Relaxed structures from a DFT study of an adlayer of CO on Si-terminated hexagonal MoSi2(10-11)

They can include metastable forms and reference structures, such as a clean host or a free molecule. Learned potentials proposed many of the starting structures, and made any amorphous part.

A slab (C16Mo18O16Si42), relaxed in rev-vdW-DF2 with the first 27 atoms held:
92
Lattice="10.3614 0 0 -1.1248 10.3002 0 0 0 22.5" pbc="T T F"
Si 4.466 0.665 6
Si 9.451 2.389 6.018
Si 7.545 4.098 6
Si 2.169 5.822 6.018
Si 0.262 7.532 6
Si 5.248 9.255 6.018
Si 1.502 1.751 6.596
Si 4.58 5.184 6.596
Si 7.659 8.617 6.596
Si 7.383 1.099 7.139
Mo 5.476 2.832 7.148
Si 0.1 4.532 7.139
Mo 8.555 6.265 7.148
Si 3.179 7.965 7.139
Mo 1.273 9.699 7.148
Mo 9.818 0.487 7.717
Mo 2.536 3.92 7.717
Mo 5.614 7.354 7.717
Si 3.408 1.566 8.296
Mo 8.417 3.292 8.287
Si 6.487 4.999 8.296
Mo 1.134 6.726 8.287
Si -0.796 8.433 8.296
Mo 4.213 10.159 8.287
Si 0.491 2.657 8.839
Si 3.57 6.09 8.839
Si 6.649 9.524 8.839
Si 4.459 3.812 9.313
Si 1.374 0.366 9.375
Si 6.373 2.102 9.396
Si 9.459 5.519 9.412
Si 7.548 7.24 9.356
Si 2.146 8.928 9.392
Si 8.781 1.45 10.068
Si 1.48 4.886 10.074
Si 4.534 8.293 10.06
Mo 5.468 5.966 10.45
Si 4.257 0.752 10.48
Si 7.393 4.27 10.515
Si 0.113 7.639 10.536
Mo 2.358 2.545 10.6
Mo 8.479 9.406 10.659
Mo 6.614 0.241 11.177
Mo 2.518 6.981 11.216
Mo 9.749 3.638 11.266
Mo 5.374 3.151 11.718
Si 3.458 4.724 11.674
Mo 8.407 6.451 11.704
Si 6.393 8.02 11.719
Mo 1.147 9.916 11.734
Si 0.295 1.244 11.874
Si 7.679 2.332 12.203
Si 3.445 9.045 12.307
Si 0.473 5.999 12.508
Si 3.503 1.718 12.661
Si 6.233 5.387 12.652
Si -0.701 8.493 12.778
Si 1.566 3.401 12.866
Si 7.58 10.098 12.947
C 6.062 0.368 13.081
C 9.146 3.906 13.146
Si 3.434 6.583 13.543
C 6.477 8.601 13.572
C 5.774 3.174 13.692
C 8.17 6.463 13.703
C 1.195 10.066 13.743
C 0.631 1.917 13.773
C 8.232 1.447 13.884
C 0.356 7.384 14.028
C 0.955 4.788 14.072
O 5.756 0.567 14.197
C 3.01 2.879 14.183
C 5.223 5.865 14.226
C 3.555 8.408 14.234
O 8.81 4.001 14.265
C 8.81 9.416 14.336
O 6.068 8.36 14.67
O 5.954 3.162 14.839
O 0.39 1.767 14.919
O 8.152 6.473 14.867
O 1.229 10.155 14.9
O 8.141 1.609 15.053
O 0.766 4.753 15.242
O 0.557 7.424 15.187
O 3.455 8.904 15.305
O 3.133 2.96 15.351
O 5.485 5.746 15.384
C 2.844 6.117 15.355
O 8.792 9.296 15.504
O 2.96 6.207 16.48
C 5.467 0.974 17.396
O 6.393 0.333 17.526

A slab (C16Mo18O16Si42), relaxed in rev-vdW-DF2 with the first 27 atoms held:
92
Lattice="10.3614 0 0 -1.1248 10.3002 0 0 0 22.5" pbc="T T F"
Si 4.466 0.665 6
Si 9.451 2.389 6.018
Si 7.545 4.098 6
Si 2.169 5.822 6.018
Si 0.262 7.532 6
Si 5.248 9.255 6.018
Si 1.502 1.751 6.596
Si 4.58 5.184 6.596
Si 7.659 8.617 6.596
Si 7.383 1.099 7.139
Mo 5.476 2.832 7.148
Si 0.1 4.532 7.139
Mo 8.555 6.265 7.148
Si 3.179 7.965 7.139
Mo 1.273 9.699 7.148
Mo 9.818 0.487 7.717
Mo 2.536 3.92 7.717
Mo 5.614 7.354 7.717
Si 3.408 1.566 8.296
Mo 8.417 3.292 8.287
Si 6.487 4.999 8.296
Mo 1.134 6.726 8.287
Si -0.796 8.433 8.296
Mo 4.213 10.159 8.287
Si 0.491 2.657 8.839
Si 3.57 6.09 8.839
Si 6.649 9.524 8.839
Si 4.473 3.802 9.325
Si 1.389 0.361 9.363
Si 6.371 2.088 9.412
Si 9.466 5.528 9.386
Si 7.543 7.224 9.366
Si 2.163 8.927 9.396
Si 8.783 1.453 10.023
Si 1.496 4.877 10.023
Si 4.557 8.284 10.091
Si 4.276 0.762 10.509
Si 7.416 4.219 10.52
Mo 5.495 5.93 10.505
Si 0.105 7.641 10.549
Mo 2.38 2.528 10.562
Mo 8.462 9.399 10.633
Mo 9.835 3.639 11.063
Mo 6.632 0.217 11.241
Mo 2.523 6.994 11.2
Mo 5.326 3.062 11.706
Si 3.43 4.692 11.67
Mo 8.417 6.44 11.686
Mo 1.117 9.936 11.734
Si 0.258 1.266 11.818
Si 6.416 8.022 11.76
Si 7.842 2.526 12.297
Si 3.43 9.087 12.309
Si 0.407 5.929 12.436
Si 3.366 1.774 12.684
Si 1.384 3.498 12.757
Si 6.411 5.151 12.75
Si -0.779 8.558 12.785
Si 7.508 10.272 12.885
C 6.198 0.427 13.18
Si 3.539 6.553 13.447
C 0.314 2.048 13.623
C 6.527 8.618 13.6
C 5.312 3.033 13.715
C 8.274 6.484 13.694
C 1.122 10.147 13.738
C 7.799 3.735 13.854
C 0.411 7.445 13.94
C 0.623 4.83 14.107
C 2.64 2.816 14.206
C 5.311 5.791 14.234
C 3.571 8.395 14.207
O 5.986 0.551 14.322
C 8.739 9.563 14.302
O -0.135 1.969 14.72
O 6.144 8.377 14.7
O 5.323 3.011 14.876
O 8.3 6.49 14.858
O 1.136 10.254 14.895
O 8.073 3.784 14.989
C 2.782 5.858 15.069
O 0.712 7.523 15.073
O 0.229 4.652 15.198
O 3.407 8.831 15.294
O 2.578 2.793 15.383
O 5.544 5.765 15.399
O 8.738 9.43 15.47
O 2.855 5.717 16.199
C 7.916 1.109 16.599
C 4.279 0.905 17.501
O 8.031 1.251 17.718
O 3.403 0.424 18.036

A slab (C16Mo18O16Si42), relaxed in rev-vdW-DF2 with the first 27 atoms held:
92
Lattice="10.3614 0 0 -1.1248 10.3002 0 0 0 22.5" pbc="T T F"
Si 4.466 0.665 6
Si 9.451 2.389 6.018
Si 7.545 4.098 6
Si 2.169 5.822 6.018
Si 0.262 7.532 6
Si 5.248 9.255 6.018
Si 1.502 1.751 6.596
Si 4.58 5.184 6.596
Si 7.659 8.617 6.596
Si 7.383 1.099 7.139
Mo 5.476 2.832 7.148
Si 0.1 4.532 7.139
Mo 8.555 6.265 7.148
Si 3.179 7.965 7.139
Mo 1.273 9.699 7.148
Mo 9.818 0.487 7.717
Mo 2.536 3.92 7.717
Mo 5.614 7.354 7.717
Si 3.408 1.566 8.296
Mo 8.417 3.292 8.287
Si 6.487 4.999 8.296
Mo 1.134 6.726 8.287
Si -0.796 8.433 8.296
Mo 4.213 10.159 8.287
Si 0.491 2.657 8.839
Si 3.57 6.09 8.839
Si 6.649 9.524 8.839
Si 4.453 3.807 9.337
Si 7.559 7.231 9.348
Si 1.381 0.361 9.386
Si 6.392 2.101 9.386
Si 9.453 5.513 9.422
Si 2.156 8.939 9.402
Si 8.797 1.437 10.03
Si 4.546 8.279 10.027
Si 1.486 4.907 10.116
Si 4.308 0.803 10.457
Si 7.374 4.253 10.544
Mo 5.459 5.952 10.453
Mo 2.364 2.536 10.631
Si 0.121 7.623 10.56
Mo 8.528 9.388 10.604
Mo 6.715 0.195 11.018
Mo 9.739 3.641 11.282
Mo 2.532 7.04 11.276
Mo 5.354 3.113 11.743
Si 3.465 4.768 11.719
Mo 8.362 6.449 11.703
Si 6.348 8.019 11.709
Mo 1.131 9.9 11.74
Si 0.268 1.22 11.851
Si 7.634 2.261 12.217
Si 3.592 9.318 12.191
Si 0.463 5.981 12.51
Si 3.563 1.611 12.699
Si 6.113 5.382 12.702
Si -0.777 8.52 12.778
Si 7.425 10.128 12.796
Si 1.584 3.325 12.891
C 9.222 3.886 13.184
C 6.41 8.607 13.53
Si 3.45 7.002 13.618
C 0.538 1.881 13.742
C 5.643 3.084 13.733
C 8.04 6.382 13.698
C 1.076 9.952 13.748
C 7.988 1.402 13.918
C 0.212 7.312 14.019
C 1.146 4.823 14.055
C 3.701 8.992 14.102
C 2.949 2.68 14.242
O 8.932 3.951 14.316
C 5.041 5.944 14.27
C 8.665 9.426 14.266
O 6.06 8.388 14.656
O 0.196 1.716 14.862
O 5.781 3.042 14.884
O 7.996 6.386 14.863
O 1.075 10.007 14.91
O 7.737 1.332 15.07
O 3.726 9.648 15.09
O 1.153 4.875 15.236
O 0.294 7.31 15.196
O 3.005 2.727 15.416
O 5.249 5.677 15.418
O 8.533 9.344 15.427
C 2.807 6.859 15.463
O 2.887 7.155 16.559
C 7.831 4.111 17.434
O 5.33 1.381 17.696
C 4.361 0.816 17.864
O 6.891 4.369 18.015

A slab (C16Mo18O16Si42), relaxed in rev-vdW-DF2 with the first 27 atoms held:
92
Lattice="10.3614 0 0 -1.1248 10.3002 0 0 0 22.5" pbc="T T F"
Si 4.466 0.665 6
Si 9.451 2.389 6.018
Si 7.545 4.098 6
Si 2.169 5.822 6.018
Si 0.262 7.532 6
Si 5.248 9.255 6.018
Si 1.502 1.751 6.596
Si 4.58 5.184 6.596
Si 7.659 8.617 6.596
Si 7.383 1.099 7.139
Mo 5.476 2.832 7.148
Si 0.1 4.532 7.139
Mo 8.555 6.265 7.148
Si 3.179 7.965 7.139
Mo 1.273 9.699 7.148
Mo 9.818 0.487 7.717
Mo 2.536 3.92 7.717
Mo 5.614 7.354 7.717
Si 3.408 1.566 8.296
Mo 8.417 3.292 8.287
Si 6.487 4.999 8.296
Mo 1.134 6.726 8.287
Si -0.796 8.433 8.296
Mo 4.213 10.159 8.287
Si 0.491 2.657 8.839
Si 3.57 6.09 8.839
Si 6.649 9.524 8.839
Si 4.469 3.803 9.324
Si 1.369 0.364 9.377
Si 6.381 2.071 9.396
Si 9.449 5.513 9.399
Si 7.544 7.235 9.392
Si 2.156 8.966 9.382
Si 1.474 4.871 9.992
Si 4.574 8.29 10.019
Si 8.794 1.423 10.086
Si 4.27 0.803 10.507
Si 7.395 4.229 10.499
Si 0.09 7.633 10.513
Mo 2.328 2.552 10.607
Mo 5.476 5.957 10.56
Mo 8.497 9.377 10.695
Mo 2.523 7.02 11.012
Mo 6.63 0.19 11.215
Mo 9.755 3.602 11.233
Mo 5.366 3.071 11.709
Si 3.389 4.668 11.671
Mo 8.449 6.394 11.742
Mo 1.13 9.942 11.719
Si 6.441 8.034 11.8
Si 0.333 1.27 11.941
Si 7.703 2.304 12.225
Si 3.397 9.093 12.178
Si 0.637 5.884 12.341
Si 3.418 1.804 12.71
Si 6.408 5.178 12.725
Si 4.16 6.605 12.828
Si -0.529 8.369 12.85
Si 1.496 3.596 12.914
Si 7.705 10.057 13.03
C 6.128 0.288 13.132
C 9.339 3.89 13.176
C 5.717 3.027 13.699
C 8.315 6.415 13.747
C 6.609 8.556 13.698
C 1.324 9.989 13.73
C 0.702 1.929 13.812
C 8.295 1.428 13.908
C 0.644 7.066 13.939
C 3.757 8.204 13.866
O 5.789 0.402 14.248
C 2.934 3.008 14.23
C 5.187 5.668 14.197
O 9.149 3.983 14.327
C 8.982 9.307 14.378
O 5.891 2.988 14.847
O 6.27 8.275 14.803
O 0.546 1.655 14.949
O 8.306 6.4 14.909
O 1.452 9.995 14.884
O 3.498 8.289 15.024
O 8.211 1.627 15.075
O 0.991 7.063 15.063
O 3.124 3.081 15.386
O 5.121 5.598 15.376
O 8.979 9.191 15.549
C 0.738 4.439 16.408
C 5.04 0.629 17.289
O 6.115 0.306 17.449
O 0.357 4.394 17.474
C 3.229 6.631 17.793
O 3.942 7.389 18.242

A slab (C16Mo18O16Si42), relaxed in rev-vdW-DF2 with the first 27 atoms held:
92
Lattice="10.3614 0 0 -1.1248 10.3002 0 0 0 22.5" pbc="T T F"
Si 4.466 0.665 6
Si 9.451 2.389 6.018
Si 7.545 4.098 6
Si 2.169 5.822 6.018
Si 0.262 7.532 6
Si 5.248 9.255 6.018
Si 1.502 1.751 6.596
Si 4.58 5.184 6.596
Si 7.659 8.617 6.596
Si 7.383 1.099 7.139
Mo 5.476 2.832 7.148
Si 0.1 4.532 7.139
Mo 8.555 6.265 7.148
Si 3.179 7.965 7.139
Mo 1.273 9.699 7.148
Mo 9.818 0.487 7.717
Mo 2.536 3.92 7.717
Mo 5.614 7.354 7.717
Si 3.408 1.566 8.296
Mo 8.417 3.292 8.287
Si 6.487 4.999 8.296
Mo 1.134 6.726 8.287
Si -0.796 8.433 8.296
Mo 4.213 10.159 8.287
Si 0.491 2.657 8.839
Si 3.57 6.09 8.839
Si 6.649 9.524 8.839
Si 7.548 7.237 9.324
Si 1.386 0.368 9.392
Si 6.359 2.1 9.382
Si 4.448 3.798 9.377
Si 9.46 5.504 9.396
Si 2.167 8.946 9.399
Si 8.778 1.423 10.018
Si 4.553 8.304 9.992
Si 1.512 4.856 10.087
Si 4.293 0.765 10.513
Si 7.35 4.236 10.505
Si 0.113 7.663 10.5
Mo 5.407 5.985 10.606
Mo 8.555 9.389 10.561
Mo 2.339 2.511 10.695
Mo 6.727 0.154 11.011
Mo 9.708 3.623 11.216
Mo 2.473 7.035 11.235
Mo 5.333 3.076 11.718
Mo 8.444 6.504 11.707
Si 6.467 8.101 11.671
Mo 1.166 9.826 11.741
Si 0.283 1.167 11.8
Si 3.412 4.705 11.943
Si 7.599 2.225 12.182
Si 0.42 5.74 12.226
Si 3.716 9.318 12.341
Si 6.498 5.234 12.706
Si -0.877 8.61 12.731
Si 3.673 1.504 12.849
Si 7.242 10.041 12.822
Si 4.578 7.029 12.913
Si 1.545 3.192 13.03
C 9.207 3.719 13.133
C 2.062 7.326 13.179
C 0.452 1.687 13.698
C 5.527 3.124 13.73
C 8.79 6.457 13.695
C 1.037 9.851 13.747
C 3.779 5.363 13.815
C 4.847 0.203 13.935
C 7.959 1.336 13.87
C 1.009 4.864 13.909
O 8.868 3.832 14.25
C 6.013 6.429 14.226
C 8.251 9.098 14.198
O 1.878 7.42 14.33
C 2.822 2.444 14.377
O 0.113 1.403 14.802
O 8.958 6.414 14.844
O 5.654 3.131 14.883
O 1.031 9.843 14.909
O 7.698 1.412 15.028
O 3.62 5.094 14.953
O 5.197 0.205 15.059
O 0.922 5.06 15.076
O 6.201 6.495 15.383
O 8.167 9.021 15.376
O 2.821 2.329 15.548
C 3.942 7.939 16.398
C 8.084 4.027 17.282
C 0.235 7.515 17.361
O 9.093 3.556 17.495
O 3.804 7.997 17.521
O -0.474 6.979 18.064
